Relaxed point defects in Ga4SbAs3 (P-43m)

Each is one defect in a periodic cell, named by the atoms that it adds and removes. Nearby atoms may have rearranged, and its site needn't be the most stable one. Unless it was free, the lattice is the bulk crystal's, which may come from another functional.

F in place of one As atom (As17FGa24Sb6, charge -1, atomic moments summing to 0.6 μB), relaxed in HSE06:
48
Lattice="-5.7645 -5.7645 5.7645 -5.7645 5.7645 5.7645 -5.7645 0 -11.5289" pbc="T T T"
Ga -7.392 1.884 -7.668
Sb -5.857 0.241 -6.052
As -8.578 -2.842 -5.834
As -8.754 2.853 -5.776
Sb -11.628 -5.63 -5.609
Sb -11.716 -0.202 -5.557
Ga -7.155 -1.37 -4.451
Ga -9.816 -4.25 -4.292
Ga -10.146 1.45 -4.332
Ga -12.985 -1.945 -3.835
As -8.577 0.055 -3.003
As -2.908 -0.024 -2.895
As -11.562 2.881 -2.897
F -10.232 -2.925 -2.833
Ga -13.04 1.444 -1.556
Ga -7.198 -4.285 -1.541
Ga -9.747 -1.491 -1.533
Ga -4.301 -1.53 -1.521
Ga -7.243 1.517 -1.54
Ga -10.084 4.319 -1.519
Ga -15.898 -1.383 -1.372
Sb -11.522 -0.138 -0.152
As -8.562 -2.933 0.022
Sb -5.812 -0.018 -0.035
As -8.673 2.886 -0.048
Ga -10.066 -4.339 1.41
Ga -13.022 -1.583 1.407
Ga -10.045 1.405 1.394
Ga -7.234 -1.503 1.522
Ga -4.352 1.471 1.485
Ga -7.272 4.24 1.5
Ga -1.59 -1.47 1.556
As -11.493 -2.897 2.824
As -14.326 -0.054 2.848
As -11.526 2.88 2.755
As -5.805 -2.912 2.928
As -8.658 -0.015 2.883
As -3.016 -0.012 2.932
As -5.808 2.879 2.96
Ga -7.357 -4.25 4.311
Ga -10.052 -1.505 4.277
Ga -4.388 -1.47 4.345
Ga -7.24 1.402 4.364
As -8.709 -2.866 5.811
Sb -11.541 -0.016 5.764
As -8.673 2.866 5.773
Ga -10.064 1.47 7.284
As -8.698 -0.054 8.649
